Relaxed structures from a DFT study of an adlayer of atomic O on Pt(111)

They can include metastable forms and reference structures, such as a clean host or a free molecule. Learned potentials proposed many of the starting structures, and made any amorphous part.

A slab (O16Pt76), relaxed in rev-vdW-DF2 with the first 38 atoms held:
92
Lattice="12.1874 0 0 -6.0937 10.5546 0 0 0 22.5" pbc="T T F"
Pt 0 0 6
Pt 4.811 0.555 6
Pt 9.622 1.111 6
Pt 2.245 1.667 6
Pt 7.056 2.222 6
Pt -0.321 2.777 6
Pt 4.49 3.333 6
Pt 9.301 3.889 6
Pt 1.924 4.444 6
Pt 6.735 5 6
Pt -0.641 5.555 6
Pt 4.169 6.111 6
Pt -3.207 6.666 6
Pt 1.604 7.222 6
Pt 6.414 7.777 6
Pt -0.962 8.333 6
Pt 3.849 8.888 6
Pt -3.528 9.444 6
Pt 1.283 9.999 6
Pt 3.207 0.37 8.283
Pt 8.018 0.926 8.283
Pt 0.641 1.481 8.283
Pt 5.452 2.037 8.283
Pt 10.263 2.592 8.283
Pt 2.886 3.148 8.283
Pt 7.697 3.703 8.283
Pt 0.321 4.259 8.283
Pt 5.132 4.814 8.283
Pt -2.245 5.37 8.283
Pt 2.566 5.925 8.283
Pt 7.377 6.481 8.283
Pt 0 7.036 8.283
Pt 4.811 7.592 8.283
Pt -2.566 8.147 8.283
Pt 2.245 8.703 8.283
Pt -5.132 9.258 8.283
Pt -0.321 9.814 8.283
Pt 4.49 10.369 8.283
Pt 1.594 0.193 10.543
Pt 6.408 0.745 10.548
Pt 0.654 8.52 10.548
Pt 5.45 9.062 10.515
Pt 11.221 1.294 10.581
Pt 3.854 1.844 10.551
Pt 8.671 2.405 10.593
Pt 1.287 2.945 10.587
Pt 6.102 3.533 10.59
Pt -1.282 4.078 10.552
Pt 3.522 4.63 10.585
Pt 8.344 5.183 10.55
Pt 0.952 5.722 10.553
Pt 5.776 6.306 10.596
Pt -1.596 6.858 10.578
Pt 3.195 7.414 10.566
Pt -4.164 7.966 10.577
Pt -1.923 9.631 10.571
Pt 2.885 10.189 10.586
Pt 0.038 0.052 12.807
Pt 4.807 0.541 12.783
Pt 9.625 1.105 12.812
Pt 7.061 2.189 12.762
Pt 4.469 3.305 12.751
Pt 9.344 3.922 12.768
Pt 1.911 4.449 12.78
Pt 6.772 5.024 12.776
Pt -0.62 5.547 12.78
Pt 4.146 6.137 12.771
Pt -3.172 6.773 12.846
Pt 1.618 7.328 12.834
Pt 6.385 7.835 12.782
Pt -1.057 8.315 12.835
Pt 3.753 8.905 12.847
Pt -3.478 9.374 12.83
Pt 1.302 9.898 12.842
Pt 2.149 1.601 12.856
Pt -0.245 2.671 12.871
O 3.184 0.321 14.038
O 8.007 0.864 14.013
O 5.449 2.028 13.984
O 10.306 2.583 14.017
O 2.857 3.1 13.997
O 7.723 3.698 13.975
O 0.328 4.209 14.012
O 5.123 4.823 13.955
O -2.24 5.437 14.011
O 2.542 5.966 14.002
O 7.404 6.527 14.013
O 0.004 7.072 14.012
O 4.757 7.626 14.011
O -5.106 9.296 14.02
O -0.335 9.758 14.027
O 4.501 10.368 14.022

A slab (O16Pt76), relaxed in rev-vdW-DF2 with the first 38 atoms held:
92
Lattice="12.1874 0 0 -6.0937 10.5546 0 0 0 22.5" pbc="T T F"
Pt 0 0 6
Pt 4.811 0.555 6
Pt 9.622 1.111 6
Pt 2.245 1.667 6
Pt 7.056 2.222 6
Pt -0.321 2.777 6
Pt 4.49 3.333 6
Pt 9.301 3.889 6
Pt 1.924 4.444 6
Pt 6.735 5 6
Pt -0.641 5.555 6
Pt 4.169 6.111 6
Pt -3.207 6.666 6
Pt 1.604 7.222 6
Pt 6.414 7.777 6
Pt -0.962 8.333 6
Pt 3.849 8.888 6
Pt -3.528 9.444 6
Pt 1.283 9.999 6
Pt 3.207 0.37 8.283
Pt 8.018 0.926 8.283
Pt 0.641 1.481 8.283
Pt 5.452 2.037 8.283
Pt 10.263 2.592 8.283
Pt 2.886 3.148 8.283
Pt 7.697 3.703 8.283
Pt 0.321 4.259 8.283
Pt 5.132 4.814 8.283
Pt -2.245 5.37 8.283
Pt 2.566 5.925 8.283
Pt 7.377 6.481 8.283
Pt 0 7.036 8.283
Pt 4.811 7.592 8.283
Pt -2.566 8.147 8.283
Pt 2.245 8.703 8.283
Pt -5.132 9.258 8.283
Pt -0.321 9.814 8.283
Pt 4.49 10.369 8.283
Pt 1.596 0.195 10.54
Pt 3.858 1.845 10.515
Pt 8.343 5.178 10.519
Pt 0.64 8.516 10.549
Pt 5.449 9.059 10.547
Pt 6.412 0.744 10.585
Pt 11.24 1.299 10.579
Pt 8.671 2.414 10.596
Pt 1.29 2.966 10.577
Pt 6.09 3.537 10.568
Pt -1.279 4.08 10.556
Pt 3.532 4.632 10.58
Pt 0.961 5.741 10.591
Pt 5.776 6.292 10.589
Pt -1.605 6.862 10.578
Pt 3.202 7.409 10.554
Pt -4.172 7.964 10.572
Pt -1.927 9.626 10.586
Pt 2.899 10.196 10.594
Pt 0.09 0.082 12.843
Pt 4.769 0.597 12.78
Pt 9.647 1.112 12.793
Pt 2.182 1.646 12.805
Pt 7.043 2.251 12.768
Pt 4.513 3.416 12.835
Pt 9.298 3.935 12.766
Pt 1.929 4.431 12.794
Pt -0.651 5.537 12.781
Pt -3.199 6.741 12.819
Pt 1.614 7.229 12.764
Pt 6.413 7.805 12.79
Pt 3.878 8.876 12.764
Pt -3.473 9.373 12.832
Pt 1.241 9.973 12.752
Pt -0.252 2.68 12.88
Pt 6.66 5.013 12.856
Pt 4.237 6.024 12.875
Pt -1.082 8.309 12.883
O 3.166 0.355 14.015
O 8.002 0.922 13.954
O 5.442 2.089 14.012
O 10.294 2.582 14.015
O 2.894 3.136 14.012
O 7.665 3.727 14.016
O 0.326 4.214 14.013
O -2.262 5.424 14.011
O 2.594 5.903 14.012
O 7.375 6.5 14.024
O -0.019 7.036 14.009
O 4.821 7.555 14.017
O 2.245 8.714 13.98
O -5.087 9.283 14.031
O -0.379 9.792 14.011
O 4.559 10.382 14.001

A slab (O16Pt76), relaxed in rev-vdW-DF2 with the first 38 atoms held:
92
Lattice="12.1874 0 0 -6.0937 10.5546 0 0 0 22.5" pbc="T T F"
Pt 0 0 6
Pt 4.811 0.555 6
Pt 9.622 1.111 6
Pt 2.245 1.667 6
Pt 7.056 2.222 6
Pt -0.321 2.777 6
Pt 4.49 3.333 6
Pt 9.301 3.889 6
Pt 1.924 4.444 6
Pt 6.735 5 6
Pt -0.641 5.555 6
Pt 4.169 6.111 6
Pt -3.207 6.666 6
Pt 1.604 7.222 6
Pt 6.414 7.777 6
Pt -0.962 8.333 6
Pt 3.849 8.888 6
Pt -3.528 9.444 6
Pt 1.283 9.999 6
Pt 3.207 0.37 8.283
Pt 8.018 0.926 8.283
Pt 0.641 1.481 8.283
Pt 5.452 2.037 8.283
Pt 10.263 2.592 8.283
Pt 2.886 3.148 8.283
Pt 7.697 3.703 8.283
Pt 0.321 4.259 8.283
Pt 5.132 4.814 8.283
Pt -2.245 5.37 8.283
Pt 2.566 5.925 8.283
Pt 7.377 6.481 8.283
Pt 0 7.036 8.283
Pt 4.811 7.592 8.283
Pt -2.566 8.147 8.283
Pt 2.245 8.703 8.283
Pt -5.132 9.258 8.283
Pt -0.321 9.814 8.283
Pt 4.49 10.369 8.283
Pt 3.85 1.85 10.483
Pt 3.195 7.418 10.549
Pt 5.452 9.055 10.549
Pt 2.904 10.192 10.549
Pt 1.607 0.185 10.574
Pt 6.417 0.743 10.574
Pt 11.242 1.299 10.587
Pt 8.662 2.41 10.589
Pt 1.284 2.958 10.58
Pt 6.092 3.521 10.58
Pt -1.281 4.07 10.553
Pt 3.529 4.627 10.574
Pt 8.339 5.189 10.553
Pt 0.965 5.741 10.588
Pt 5.77 6.279 10.586
Pt -1.598 6.852 10.554
Pt -4.167 7.961 10.588
Pt 0.632 8.53 10.586
Pt -1.919 9.633 10.581
Pt 4.834 0.527 12.824
Pt 9.612 1.083 12.778
Pt 2.208 1.661 12.826
Pt 7.045 2.225 12.794
Pt 4.505 3.365 12.826
Pt 9.306 3.896 12.757
Pt 1.928 4.431 12.793
Pt -0.647 5.553 12.756
Pt -3.202 6.659 12.758
Pt 1.634 7.227 12.777
Pt 6.396 7.798 12.777
Pt 3.85 8.888 12.752
Pt -3.519 9.451 12.793
Pt 0.058 0.103 12.854
Pt -0.249 2.69 12.886
Pt 6.626 4.978 12.885
Pt 4.233 6.008 12.853
Pt -0.923 8.438 12.886
Pt 1.164 9.995 12.854
O 3.212 0.377 14.028
O 7.981 0.903 14.011
O 5.444 2.035 14.03
O 10.285 2.566 14.001
O 2.891 3.138 14.029
O 7.671 3.708 14.02
O 0.33 4.23 14.019
O -2.244 5.37 13.986
O 2.603 5.903 14.009
O 7.342 6.473 14
O 0.012 7.067 13.999
O 4.801 7.544 13.997
O -2.547 8.167 14.019
O 2.211 8.734 13.998
O -5.131 9.298 14.011
O 4.536 10.382 13.997

A slab (O16Pt76), relaxed in rev-vdW-DF2 with the first 38 atoms held:
92
Lattice="12.1874 0 0 -6.0937 10.5546 0 0 0 22.5" pbc="T T F"
Pt 0 0 6
Pt 4.811 0.555 6
Pt 9.622 1.111 6
Pt 2.245 1.667 6
Pt 7.056 2.222 6
Pt -0.321 2.777 6
Pt 4.49 3.333 6
Pt 9.301 3.889 6
Pt 1.924 4.444 6
Pt 6.735 5 6
Pt -0.641 5.555 6
Pt 4.169 6.111 6
Pt -3.207 6.666 6
Pt 1.604 7.222 6
Pt 6.414 7.777 6
Pt -0.962 8.333 6
Pt 3.849 8.888 6
Pt -3.528 9.444 6
Pt 1.283 9.999 6
Pt 3.207 0.37 8.283
Pt 8.018 0.926 8.283
Pt 0.641 1.481 8.283
Pt 5.452 2.037 8.283
Pt 10.263 2.592 8.283
Pt 2.886 3.148 8.283
Pt 7.697 3.703 8.283
Pt 0.321 4.259 8.283
Pt 5.132 4.814 8.283
Pt -2.245 5.37 8.283
Pt 2.566 5.925 8.283
Pt 7.377 6.481 8.283
Pt 0 7.036 8.283
Pt 4.811 7.592 8.283
Pt -2.566 8.147 8.283
Pt 2.245 8.703 8.283
Pt -5.132 9.258 8.283
Pt -0.321 9.814 8.283
Pt 4.49 10.369 8.283
Pt 11.233 1.293 10.509
Pt 8.663 2.401 10.547
Pt 6.097 3.524 10.549
Pt 3.527 4.623 10.547
Pt 0.976 5.739 10.541
Pt -1.616 6.86 10.536
Pt -4.176 7.966 10.539
Pt 1.608 0.188 10.59
Pt 6.433 0.746 10.574
Pt 3.852 1.855 10.588
Pt 1.27 2.983 10.583
Pt -1.286 4.074 10.569
Pt 8.35 5.184 10.583
Pt 5.783 6.299 10.591
Pt 3.199 7.417 10.596
Pt 0.637 8.506 10.562
Pt 5.442 9.081 10.598
Pt -1.906 9.625 10.596
Pt 2.882 10.197 10.578
Pt 4.133 6.081 12.749
Pt 12.144 0.057 12.774
Pt 4.847 0.554 12.774
Pt 9.554 1.177 12.828
Pt 2.225 1.683 12.769
Pt 7.148 2.172 12.849
Pt -0.325 2.865 12.844
Pt 4.488 3.342 12.755
Pt 6.753 4.968 12.779
Pt -0.682 5.464 12.797
Pt 1.555 7.212 12.799
Pt 6.455 7.763 12.764
Pt -0.93 8.293 12.805
Pt 3.832 8.911 12.791
Pt -3.529 9.404 12.759
Pt 9.348 3.979 12.852
Pt 1.772 4.454 12.89
Pt -3.092 6.582 12.86
Pt 1.351 10.118 12.877
O 3.218 0.366 13.951
O 0.619 1.545 14.013
O 5.492 2.031 13.999
O 2.831 3.167 14.003
O 7.747 3.689 14.035
O 5.129 4.811 13.981
O 2.523 5.91 14.027
O 7.457 6.443 14
O -0.064 6.884 14.038
O 4.811 7.578 13.956
O -2.546 8.113 14.026
O 2.23 8.734 14.018
O -5.14 9.261 13.98
O -0.265 9.831 14.008
O 4.435 10.421 14.015
O 10.258 2.659 14.064

A slab (O17Pt76), relaxed in rev-vdW-DF2 with the first 38 atoms held:
93
Lattice="12.1874 0 0 -6.0937 10.5546 0 0 0 22.5" pbc="T T F"
Pt 0 0 6
Pt 4.811 0.555 6
Pt 9.622 1.111 6
Pt 2.245 1.667 6
Pt 7.056 2.222 6
Pt -0.321 2.777 6
Pt 4.49 3.333 6
Pt 9.301 3.889 6
Pt 1.924 4.444 6
Pt 6.735 5 6
Pt -0.641 5.555 6
Pt 4.169 6.111 6
Pt -3.207 6.666 6
Pt 1.604 7.222 6
Pt 6.414 7.777 6
Pt -0.962 8.333 6
Pt 3.849 8.888 6
Pt -3.528 9.444 6
Pt 1.283 9.999 6
Pt 3.207 0.37 8.283
Pt 8.018 0.926 8.283
Pt 0.641 1.481 8.283
Pt 5.452 2.037 8.283
Pt 10.263 2.592 8.283
Pt 2.886 3.148 8.283
Pt 7.697 3.703 8.283
Pt 0.321 4.259 8.283
Pt 5.132 4.814 8.283
Pt -2.245 5.37 8.283
Pt 2.566 5.925 8.283
Pt 7.377 6.481 8.283
Pt 0 7.036 8.283
Pt 4.811 7.592 8.283
Pt -2.566 8.147 8.283
Pt 2.245 8.703 8.283
Pt -5.132 9.258 8.283
Pt -0.321 9.814 8.283
Pt 4.49 10.369 8.283
Pt 1.6 0.187 10.54
Pt 3.859 1.846 10.54
Pt -1.275 4.074 10.545
Pt 8.347 5.177 10.545
Pt 0.64 8.519 10.534
Pt 5.454 9.061 10.54
Pt 6.408 0.737 10.577
Pt 11.237 1.293 10.576
Pt 8.676 2.406 10.583
Pt 1.285 2.947 10.569
Pt 6.094 3.533 10.581
Pt 3.521 4.625 10.576
Pt 0.955 5.734 10.588
Pt 5.79 6.3 10.582
Pt -1.601 6.853 10.576
Pt 3.2 7.411 10.574
Pt -4.158 7.963 10.569
Pt -1.93 9.626 10.572
Pt 2.89 10.194 10.588
Pt 7.057 2.229 12.746
Pt 4.167 6.119 12.744
Pt 0.076 0.068 12.826
Pt 4.775 0.552 12.782
Pt 9.644 1.114 12.792
Pt 2.157 1.611 12.825
Pt 4.467 3.31 12.757
Pt 9.337 3.91 12.761
Pt 1.915 4.409 12.776
Pt 6.774 5.026 12.778
Pt -0.645 5.524 12.782
Pt -3.163 6.757 12.846
Pt 1.575 7.241 12.757
Pt 6.428 7.813 12.779
Pt -1.07 8.309 12.848
Pt 3.875 8.914 12.762
Pt -3.473 9.367 12.835
Pt 1.24 9.976 12.759
Pt -0.247 2.672 12.876
O 3.167 0.334 14.032
O 8.005 0.919 13.973
O 5.449 2.034 13.987
O 10.308 2.581 14.024
O 2.855 3.091 14.01
O 7.715 3.704 13.987
O 0.329 4.202 14.024
O 5.128 4.823 13.971
O -2.246 5.411 14.02
O 2.551 5.919 13.967
O 7.421 6.529 14.025
O -0.035 7.043 14.011
O 4.814 7.599 13.986
O 2.241 8.716 13.986
O -5.09 9.286 14.034
O -0.384 9.776 14.02
O 4.552 10.392 14.015

A slab (O17Pt76), relaxed in rev-vdW-DF2 with the first 38 atoms held:
93
Lattice="12.1874 0 0 -6.0937 10.5546 0 0 0 22.5" pbc="T T F"
Pt 0 0 6
Pt 4.811 0.555 6
Pt 9.622 1.111 6
Pt 2.245 1.667 6
Pt 7.056 2.222 6
Pt -0.321 2.777 6
Pt 4.49 3.333 6
Pt 9.301 3.889 6
Pt 1.924 4.444 6
Pt 6.735 5 6
Pt -0.641 5.555 6
Pt 4.169 6.111 6
Pt -3.207 6.666 6
Pt 1.604 7.222 6
Pt 6.414 7.777 6
Pt -0.962 8.333 6
Pt 3.849 8.888 6
Pt -3.528 9.444 6
Pt 1.283 9.999 6
Pt 3.207 0.37 8.283
Pt 8.018 0.926 8.283
Pt 0.641 1.481 8.283
Pt 5.452 2.037 8.283
Pt 10.263 2.592 8.283
Pt 2.886 3.148 8.283
Pt 7.697 3.703 8.283
Pt 0.321 4.259 8.283
Pt 5.132 4.814 8.283
Pt -2.245 5.37 8.283
Pt 2.566 5.925 8.283
Pt 7.377 6.481 8.283
Pt 0 7.036 8.283
Pt 4.811 7.592 8.283
Pt -2.566 8.147 8.283
Pt 2.245 8.703 8.283
Pt -5.132 9.258 8.283
Pt -0.321 9.814 8.283
Pt 4.49 10.369 8.283
Pt 6.415 0.749 10.542
Pt 8.659 2.41 10.543
Pt 1.277 2.967 10.546
Pt 0.969 5.737 10.541
Pt -4.165 7.957 10.505
Pt 1.621 0.184 10.565
Pt 11.235 1.3 10.583
Pt 3.843 1.838 10.573
Pt 6.097 3.517 10.586
Pt -1.287 4.079 10.582
Pt 3.527 4.614 10.579
Pt 8.357 5.183 10.569
Pt 5.785 6.296 10.581
Pt -1.596 6.849 10.574
Pt 3.207 7.409 10.572
Pt 0.637 8.521 10.581
Pt 5.465 9.073 10.586
Pt -1.92 9.626 10.576
Pt 2.888 10.183 10.578
Pt 9.612 1.151 12.749
Pt 4.176 6.116 12.747
Pt 7.059 2.221 12.761
Pt -0.295 2.775 12.776
Pt 4.477 3.316 12.776
Pt 1.897 4.42 12.762
Pt 6.765 5.003 12.775
Pt -3.142 6.62 12.825
Pt 1.575 7.184 12.759
Pt 6.496 7.784 12.765
Pt -0.963 8.329 12.793
Pt 3.846 8.89 12.761
Pt -3.474 9.496 12.828
Pt 1.252 10.021 12.759
Pt -6.067 10.552 12.773
Pt 4.71 0.54 12.864
Pt 2.309 1.564 12.866
Pt 9.343 3.991 12.877
Pt -0.746 5.538 12.858
O 8.016 0.935 13.992
O 0.679 1.457 14.021
O 5.418 2.019 14.014
O 10.266 2.633 14.014
O 2.88 3.092 14.015
O 7.722 3.726 14.025
O 0.281 4.269 14.019
O 5.137 4.816 13.97
O 2.574 5.909 13.982
O 7.442 6.466 14.021
O -0.038 7.003 14.024
O 4.832 7.6 13.974
O -2.557 8.143 14.03
O 2.221 8.692 13.971
O -5.073 9.282 14.021
O -0.362 9.828 14.026
O 4.492 10.384 13.969

A slab (O17Pt76), relaxed in rev-vdW-DF2 with the first 38 atoms held:
93
Lattice="12.1874 0 0 -6.0937 10.5546 0 0 0 22.5" pbc="T T F"
Pt 0 0 6
Pt 4.811 0.555 6
Pt 9.622 1.111 6
Pt 2.245 1.667 6
Pt 7.056 2.222 6
Pt -0.321 2.777 6
Pt 4.49 3.333 6
Pt 9.301 3.889 6
Pt 1.924 4.444 6
Pt 6.735 5 6
Pt -0.641 5.555 6
Pt 4.169 6.111 6
Pt -3.207 6.666 6
Pt 1.604 7.222 6
Pt 6.414 7.777 6
Pt -0.962 8.333 6
Pt 3.849 8.888 6
Pt -3.528 9.444 6
Pt 1.283 9.999 6
Pt 3.207 0.37 8.283
Pt 8.018 0.926 8.283
Pt 0.641 1.481 8.283
Pt 5.452 2.037 8.283
Pt 10.263 2.592 8.283
Pt 2.886 3.148 8.283
Pt 7.697 3.703 8.283
Pt 0.321 4.259 8.283
Pt 5.132 4.814 8.283
Pt -2.245 5.37 8.283
Pt 2.566 5.925 8.283
Pt 7.377 6.481 8.283
Pt 0 7.036 8.283
Pt 4.811 7.592 8.283
Pt -2.566 8.147 8.283
Pt 2.245 8.703 8.283
Pt -5.132 9.258 8.283
Pt -0.321 9.814 8.283
Pt 4.49 10.369 8.283
Pt 11.226 1.309 10.524
Pt 3.845 1.85 10.543
Pt -1.277 4.074 10.535
Pt 5.782 6.29 10.54
Pt 5.458 9.057 10.524
Pt -1.931 9.635 10.546
Pt 1.606 0.185 10.565
Pt 6.398 0.739 10.583
Pt 8.662 2.396 10.588
Pt 1.28 2.944 10.586
Pt 6.094 3.518 10.579
Pt 3.527 4.633 10.583
Pt 8.341 5.186 10.587
Pt 0.967 5.731 10.577
Pt -1.606 6.856 10.58
Pt 3.219 7.42 10.584
Pt -4.174 7.977 10.584
Pt 0.635 8.516 10.566
Pt 2.902 10.186 10.596
Pt 1.608 7.234 12.747
Pt 1.265 10.005 12.749
Pt 0.094 0.01 12.779
Pt 4.725 0.544 12.788
Pt 9.689 1.095 12.803
Pt 7.049 2.218 12.764
Pt 4.465 3.31 12.758
Pt 9.344 3.864 12.758
Pt 1.928 4.428 12.774
Pt 6.726 5.033 12.763
Pt -0.639 5.506 12.751
Pt 4.21 6.141 12.763
Pt -3.215 6.676 12.772
Pt -0.998 8.343 12.763
Pt 3.91 8.921 12.811
Pt 2.138 1.634 12.867
Pt -0.261 2.65 12.871
Pt 6.442 7.911 12.867
Pt -3.642 9.447 12.87
O 8.033 0.916 13.977
O 5.433 2.028 13.993
O 10.311 2.562 14.047
O 2.847 3.11 14.015
O 7.708 3.71 13.972
O 0.337 4.185 14.011
O 5.126 4.816 13.989
O -2.242 5.361 13.984
O 2.573 5.941 13.971
O 7.368 6.549 14.01
O 0 7.018 13.967
O 4.854 7.633 14.049
O -2.617 8.169 14.017
O 2.252 8.726 13.976
O -0.348 9.811 13.993
O 3.081 0.354 14.09
O 4.673 10.391 14.056

A slab (O17Pt76), relaxed in rev-vdW-DF2 with the first 38 atoms held:
93
Lattice="12.1874 0 0 -6.0937 10.5546 0 0 0 22.5" pbc="T T F"
Pt 0 0 6
Pt 4.811 0.555 6
Pt 9.622 1.111 6
Pt 2.245 1.667 6
Pt 7.056 2.222 6
Pt -0.321 2.777 6
Pt 4.49 3.333 6
Pt 9.301 3.889 6
Pt 1.924 4.444 6
Pt 6.735 5 6
Pt -0.641 5.555 6
Pt 4.169 6.111 6
Pt -3.207 6.666 6
Pt 1.604 7.222 6
Pt 6.414 7.777 6
Pt -0.962 8.333 6
Pt 3.849 8.888 6
Pt -3.528 9.444 6
Pt 1.283 9.999 6
Pt 3.207 0.37 8.283
Pt 8.018 0.926 8.283
Pt 0.641 1.481 8.283
Pt 5.452 2.037 8.283
Pt 10.263 2.592 8.283
Pt 2.886 3.148 8.283
Pt 7.697 3.703 8.283
Pt 0.321 4.259 8.283
Pt 5.132 4.814 8.283
Pt -2.245 5.37 8.283
Pt 2.566 5.925 8.283
Pt 7.377 6.481 8.283
Pt 0 7.036 8.283
Pt 4.811 7.592 8.283
Pt -2.566 8.147 8.283
Pt 2.245 8.703 8.283
Pt -5.132 9.258 8.283
Pt -0.321 9.814 8.283
Pt 4.49 10.369 8.283
Pt 1.596 0.187 10.537
Pt 6.097 3.509 10.537
Pt 0.97 5.743 10.537
Pt 6.418 0.731 10.561
Pt 11.216 1.299 10.561
Pt 3.854 1.851 10.585
Pt 8.666 2.397 10.562
Pt 1.28 2.959 10.585
Pt -1.28 4.08 10.584
Pt 3.53 4.634 10.585
Pt 8.347 5.169 10.58
Pt 5.782 6.291 10.584
Pt -1.592 6.864 10.578
Pt 3.217 7.411 10.561
Pt -4.184 7.965 10.58
Pt 0.649 8.526 10.561
Pt 5.441 9.073 10.562
Pt -1.928 9.627 10.584
Pt 2.888 10.183 10.565
Pt -3.206 6.665 12.746
Pt 4.839 0.545 12.776
Pt 2.211 1.642 12.76
Pt -0.343 2.757 12.775
Pt 4.528 3.314 12.761
Pt 9.312 3.852 12.785
Pt 1.922 4.484 12.76
Pt 6.741 4.939 12.76
Pt -0.593 5.587 12.758
Pt 4.165 6.138 12.775
Pt 6.379 7.784 12.784
Pt -0.937 8.358 12.784
Pt -3.579 9.468 12.759
Pt 9.591 1.034 12.872
Pt 7.153 2.093 12.854
Pt 1.667 7.366 12.851
Pt 3.798 8.951 12.876
Pt 1.363 10.009 12.872
Pt 5.935 10.534 12.851
O 3.199 0.369 13.985
O 0.576 1.441 14.009
O 5.517 1.999 14.011
O 10.236 2.516 14.029
O 2.885 3.146 13.963
O 7.723 3.622 14.018
O 0.325 4.266 13.984
O 5.136 4.806 13.986
O -2.225 5.382 13.971
O 2.566 5.999 14.009
O 7.379 6.457 13.969
O 0.057 7.096 14.015
O 4.761 7.65 14.03
O -2.587 8.157 13.97
O -5.212 9.276 14.015
O -0.244 9.825 14.029
O 2.885 10.18 14.294

A slab (O19Pt76), relaxed in rev-vdW-DF2 with the first 38 atoms held:
95
Lattice="12.1874 0 0 -6.0937 10.5546 0 0 0 22.5" pbc="T T F"
Pt 0 0 6
Pt 4.811 0.555 6
Pt 9.622 1.111 6
Pt 2.245 1.667 6
Pt 7.056 2.222 6
Pt -0.321 2.777 6
Pt 4.49 3.333 6
Pt 9.301 3.889 6
Pt 1.924 4.444 6
Pt 6.735 5 6
Pt -0.641 5.555 6
Pt 4.169 6.111 6
Pt -3.207 6.666 6
Pt 1.604 7.222 6
Pt 6.414 7.777 6
Pt -0.962 8.333 6
Pt 3.849 8.888 6
Pt -3.528 9.444 6
Pt 1.283 9.999 6
Pt 3.207 0.37 8.283
Pt 8.018 0.926 8.283
Pt 0.641 1.481 8.283
Pt 5.452 2.037 8.283
Pt 10.263 2.592 8.283
Pt 2.886 3.148 8.283
Pt 7.697 3.703 8.283
Pt 0.321 4.259 8.283
Pt 5.132 4.814 8.283
Pt -2.245 5.37 8.283
Pt 2.566 5.925 8.283
Pt 7.377 6.481 8.283
Pt 0 7.036 8.283
Pt 4.811 7.592 8.283
Pt -2.566 8.147 8.283
Pt 2.245 8.703 8.283
Pt -5.132 9.258 8.283
Pt -0.321 9.814 8.283
Pt 4.49 10.369 8.283
Pt 1.604 0.181 10.566
Pt 6.416 0.737 10.565
Pt 11.227 1.292 10.565
Pt 3.85 1.848 10.565
Pt 8.661 2.404 10.565
Pt 1.284 2.958 10.565
Pt 6.095 3.515 10.565
Pt -1.281 4.07 10.565
Pt 3.529 4.625 10.565
Pt 8.34 5.181 10.565
Pt 0.963 5.736 10.565
Pt 5.774 6.292 10.565
Pt -1.602 6.848 10.565
Pt 3.208 7.403 10.564
Pt -4.168 7.959 10.565
Pt 0.643 8.514 10.565
Pt 5.454 9.069 10.565
Pt -1.923 9.625 10.565
Pt 2.888 10.181 10.565
Pt 4.811 0.551 12.758
Pt 9.622 1.106 12.758
Pt 2.245 1.661 12.758
Pt 7.056 2.218 12.757
Pt -0.32 2.773 12.757
Pt 4.491 3.328 12.759
Pt 9.301 3.884 12.758
Pt 1.925 4.439 12.757
Pt 6.735 4.995 12.758
Pt -0.641 5.551 12.758
Pt 4.17 6.106 12.757
Pt -3.207 6.661 12.758
Pt 1.604 7.217 12.758
Pt 6.415 7.772 12.757
Pt -0.962 8.328 12.758
Pt 3.849 8.884 12.758
Pt -3.527 9.439 12.757
Pt 1.283 9.994 12.758
Pt 6.093 10.55 12.759
O 3.207 0.366 14.002
O 8.018 0.922 14.002
O 0.641 1.477 14.002
O 5.452 2.033 14.003
O 10.262 2.588 14.002
O 2.886 3.143 14.003
O 7.697 3.699 14.002
O 0.32 4.254 14.002
O 5.131 4.81 14.003
O -2.246 5.366 14.003
O 2.565 5.92 14.002
O 7.376 6.477 14.002
O -0.001 7.032 14.003
O 4.81 7.587 14.002
O -2.567 8.143 14.002
O 2.244 8.698 14.002
O -5.132 9.254 14.002
O -0.321 9.81 14.002
O 4.489 10.365 14.005
